Relaxed structures: CrPt6Cu

Hydrostatic pressure was applied to CrPt6Cu. The atoms and the lattice relaxed at each pressure.

CrPt6Cu (Fm-3m), at 2 GPa, spin-polarized, relaxed in PBEsol (VASP):
{"group": "Fm-3m", "cell": {"a": 7.674}, "sites": [["Cr", "4a", 0, 0, 0], ["Cu", "4b", 0, 0, 0.5], ["Pt", "24d", 0, 0.25, 0.25]]}

CrPt6Cu (Fm-3m), at 4 GPa, spin-polarized, relaxed in PBEsol (VASP):
{"group": "Fm-3m", "cell": {"a": 7.656}, "sites": [["Cr", "4a", 0, 0, 0], ["Cu", "4b", 0, 0, 0.5], ["Pt", "24d", 0, 0.25, 0.25]]}

CrPt6Cu (Fm-3m), at 6 GPa, spin-polarized, relaxed in PBEsol (VASP):
{"group": "Fm-3m", "cell": {"a": 7.638}, "sites": [["Cr", "4a", 0, 0, 0], ["Cu", "4b", 0, 0, 0.5], ["Pt", "24d", 0, 0.25, 0.25]]}
